Relaxed surfaces of Cs2AgInCl6 (Fm-3m)

Miller indices refer to the conventional cell with roughly a = 10.5 Å. A slab's termination, or an adsorbate's site, needn't be the most stable one. Unless it was free, the lattice is the bulk crystal's, which may come from another functional.

A (111) slab (6 Ag, 36 Cl, 12 Cs and 6 In atoms), relaxed in r2SCAN with the first 38 atoms held:
60
Lattice="7.437 0 0 0 12.8812 0 0 0 34.5968" pbc="T T F"
Cs 0 0 12.744
Cl 3.718 0.074 12.692
Cl 1.924 3.183 12.692
Cl 5.513 3.183 12.692
Cs 3.718 6.441 12.744
Cl 0 6.515 12.692
Cl 1.795 9.624 12.692
Cl 5.642 9.624 12.692
Ag 0 4.294 14.262
Ag 3.718 10.734 14.262
Cl 0 2.072 15.833
Cs 3.718 2.147 15.78
Cl 1.924 5.404 15.833
Cl 5.513 5.404 15.833
Cl 3.718 8.513 15.833
Cs 0 8.587 15.78
Cl 1.795 11.845 15.833
Cl 5.642 11.845 15.833
In 0 0 17.298
In 3.718 6.441 17.298
Cl 1.795 1.036 18.764
Cl 5.642 1.036 18.764
Cs 0 4.294 18.816
Cl 3.718 4.368 18.764
Cl 1.924 7.477 18.764
Cl 5.513 7.477 18.764
Cs 3.718 10.734 18.816
Cl 0 10.809 18.764
Ag 3.718 2.147 20.335
Ag 0 8.587 20.335
Cs 0 0 21.853
Cl 1.795 3.257 21.905
Cl 5.642 3.257 21.905
Cl 0 6.366 21.905
Cs 3.718 6.441 21.853
Cl 1.924 9.698 21.905
Cl 5.513 9.698 21.905
Cl 3.718 12.807 21.905
Ag 0 12.765 9.35
Cl 0 10.36 9.361
Cl 2.035 1.232 9.547
Cl 5.402 1.232 9.547
Cl 3.718 4.274 9.846
Cs 0 4.435 9.791
Cl 1.838 7.5 9.842
Cl 5.599 7.5 9.842
Cs 3.718 10.507 9.835
In 3.718 2.23 11.204
In 0 8.491 11.157
In 0 4.39 23.44
In 3.718 10.651 23.393
Cs 3.718 2.374 24.762
Cl 1.838 5.381 24.755
Cl 5.599 5.381 24.755
Cs 0 8.447 24.806
Cl 3.718 8.607 24.751
Cl 2.035 11.649 25.05
Cl 5.402 11.649 25.05
Ag 0 0.117 25.247
Cl 0 2.522 25.236

A (111) slab (3 Ag, 18 Cl, 6 Cs and 3 In atoms), relaxed in r2SCAN with the first 15 atoms held:
30
Lattice="7.437 0 0 -3.7185 6.4406 0 0 0 33.0787" pbc="T T F"
Ag 0 0 12.744
Cl 1.924 1.111 14.315
Cl 5.513 1.111 14.315
Cl 3.718 4.219 14.315
Cs 0 4.294 14.262
In 3.718 2.147 15.78
Cl 3.718 0.074 17.246
Cl 1.924 3.183 17.246
Cl 5.513 3.183 17.246
Cs 0 0 17.298
Ag 0 4.294 18.816
Cs 3.718 2.147 20.335
Cl 0 2.072 20.387
Cl -1.924 5.404 20.387
Cl 1.924 5.404 20.387
Cs 0 0 8.368
Cl -1.829 3.238 8.41
Cl 1.829 3.238 8.41
Cl 0 6.406 8.41
In 0 4.294 9.641
Cs 3.718 2.147 11.123
Cl 0 2.25 11.356
Cl -1.77 5.315 11.356
Cl 1.77 5.315 11.356
In 0 0 21.794
Cs 0 4.294 23.177
Cl 1.645 0.95 23.57
Cl 5.792 0.95 23.57
Cl 3.718 4.541 23.57
Ag 3.718 2.147 23.893

A (110) slab (3 Ag, 18 Cl, 6 Cs and 3 In atoms), relaxed in r2SCAN:
30
Lattice="7.437 0 0 0 10.5175 0 0 0 27.4066" pbc="T T F"
Cl 1.869 0 8.283
Cl 5.568 0 8.283
In 3.718 0 9.843
Cl 3.718 2.724 9.927
Cl 3.718 7.793 9.927
Cs 0 2.424 10.054
Ag 3.718 5.259 10.117
Cs 0 8.094 10.054
Cl 2.002 0 11.781
Cl 5.435 0 11.781
Cl 1.742 5.259 11.9
Cl 5.695 5.259 11.9
Ag 0 0 13.703
Cs 3.718 2.603 13.703
Cl 0 2.688 13.703
In 0 5.259 13.703
Cl 0 7.829 13.703
Cs 3.718 7.915 13.703
Cl 1.742 5.259 15.507
Cl 5.695 5.259 15.507
Cl 2.002 0 15.625
Cl 5.435 0 15.625
Ag 3.718 5.259 17.29
Cs 0 2.424 17.352
Cs 0 8.094 17.352
Cl 3.718 2.724 17.48
Cl 3.718 7.793 17.48
In 3.718 0 17.564
Cl 1.869 0 19.123
Cl 5.568 0 19.123

A (210) slab (5 Ag, 30 Cl, 10 Cs and 5 In atoms), relaxed in r2SCAN with the first 14 atoms held:
50
Lattice="10.5175 0 0 -5.2587 11.7589 0 0 0 28.1389" pbc="T T F"
Cl 5.259 2.27 12.853
Cl 0 2.433 12.934
Cs -2.629 8.231 12.894
Cs 2.629 8.231 12.894
Cl 0 10.624 13.988
In 0 4.704 14.069
Cl 2.538 4.704 14.069
Ag 5.259 4.704 14.069
Cl 7.979 4.704 14.069
Cl 5.259 10.542 14.151
Cs 2.629 1.176 15.245
Cs 7.888 1.176 15.245
Cl 0 6.974 15.205
Cl 5.259 7.137 15.286
Cl 5.132 4.945 7.941
Cs 2.474 10.708 8.417
Cl -0.433 1.454 8.779
Cl -2.546 6.68 9.208
Cl 2.653 7.136 9.225
In 5.386 6.859 9.301
Cl 5.51 9.247 9.396
Ag 0.032 7.107 9.514
Cl 5.18 1.138 9.553
Ag 0.883 0.359 10.405
Cs 2.7 3.563 10.544
Cs 7.879 3.375 10.64
Cl -0.067 9.475 10.556
Cl 5.244 6.037 11.612
In 0.042 11.716 11.747
Cl 2.549 11.69 11.72
Cl 0.034 5.756 11.758
Cl -2.584 11.663 11.933
Cl -2.675 9.503 16.206
Cl -0.034 3.652 16.381
Cl 2.71 9.476 16.419
In 5.217 9.45 16.392
Cl 5.273 3.37 16.527
Cs 2.639 6.032 17.499
Cs 7.817 5.844 17.595
Cl -5.191 11.691 17.583
Ag -0.883 9.048 17.734
Ag -0.032 2.301 18.625
Cl 5.337 8.269 18.586
Cl 5.007 0.16 18.743
In 5.131 2.548 18.838
Cl 7.865 2.271 18.914
Cl 2.546 2.727 18.93
Cl 0.433 7.953 19.36
Cs 2.785 10.458 19.721
Cl 5.385 4.463 20.198

A (311) slab (8 Ag, 48 Cl, 16 Cs and 8 In atoms), relaxed in r2SCAN with the first 22 atoms held:
80
Lattice="12.8812 0 0 4.2937 14.2407 0 0 0 29.0645" pbc="T T F"
In 10.734 0.647 12.947
In 12.881 7.768 12.947
Cs 6.441 1.942 13.739
Cl 12.807 1.897 13.712
Cl 13.917 5.581 13.712
Cl 14.954 9.017 13.712
Cs 8.587 9.062 13.739
Cl 16.064 12.701 13.712
Cl 7.477 5.513 13.822
Cl 9.624 12.634 13.822
Ag 2.147 3.237 14.532
Ag 4.294 10.357 14.532
Cl 9.698 0.96 15.243
Cl 11.845 8.08 15.243
Cs 10.734 4.531 15.325
Cs 12.881 11.651 15.325
Cl 3.257 0.892 15.353
Cl 4.368 4.576 15.353
Cl 5.404 8.013 15.353
Cl 6.515 11.696 15.353
In 6.441 5.826 16.118
In 8.587 12.946 16.118
Cl 2.087 1.771 8.598
Cl 4.937 11.561 8.561
Ag 5.86 13.72 8.691
Cl 3.456 4.794 8.944
Cl 9.892 4.768 8.948
Cl 4.526 8.267 8.913
Cl 11.856 11.964 9.087
Cs 8.606 1.303 9.197
Cs 10.722 8.419 9.202
In 6.208 9.671 9.835
Cl 8.185 11.088 9.822
Cl 5.074 0.459 9.922
In 4.156 2.716 9.869
Cl 6.37 3.651 10.583
Cs 12.785 3.985 10.596
Cl 7.574 7.708 10.595
Cs 14.831 10.999 10.616
Cl 11.786 0.309 10.664
Cl 13.861 7.493 10.664
Ag 8.616 5.189 11.085
Ag 10.657 12.318 11.247
Cl 3.117 2.767 12.098
Cs 4.315 6.467 12.078
Cl 5.318 10.219 12.065
Cl 9.701 2.827 12.246
Cl 10.783 6.521 12.256
Cl 11.771 9.962 12.265
Cs 6.43 13.594 12.305
Cl 12.927 13.669 12.256
Cs 0.011 0 16.76
Cl 7.55 3.631 16.799
Cl 8.539 7.073 16.808
Cl 9.621 10.766 16.818
Cl 10.688 14.165 16.809
Cl 1.123 3.374 17
Cs 15.007 7.126 16.987
Cl 3.324 10.827 16.967
Ag 8.665 1.276 17.817
Ag 10.706 8.405 17.979
Cs 4.491 2.595 18.449
Cl 5.461 6.1 18.401
Cl 7.535 13.284 18.401
Cl 11.748 5.886 18.47
Cs 6.537 9.608 18.468
Cl 12.952 9.943 18.481
Cl 14.248 13.134 19.142
Cl 11.137 2.505 19.242
In 13.114 3.923 19.229
In 15.166 10.877 19.196
Cs 8.6 5.174 19.862
Cs 10.715 12.291 19.867
Cl 7.465 1.629 19.977
Cl 2.985 8.799 20.12
Cl 9.43 8.825 20.117
Cl 1.915 5.326 20.152
Ag 4.874 14.114 20.374
Cl 1.504 2.032 20.503
Cl 4.353 11.822 20.466
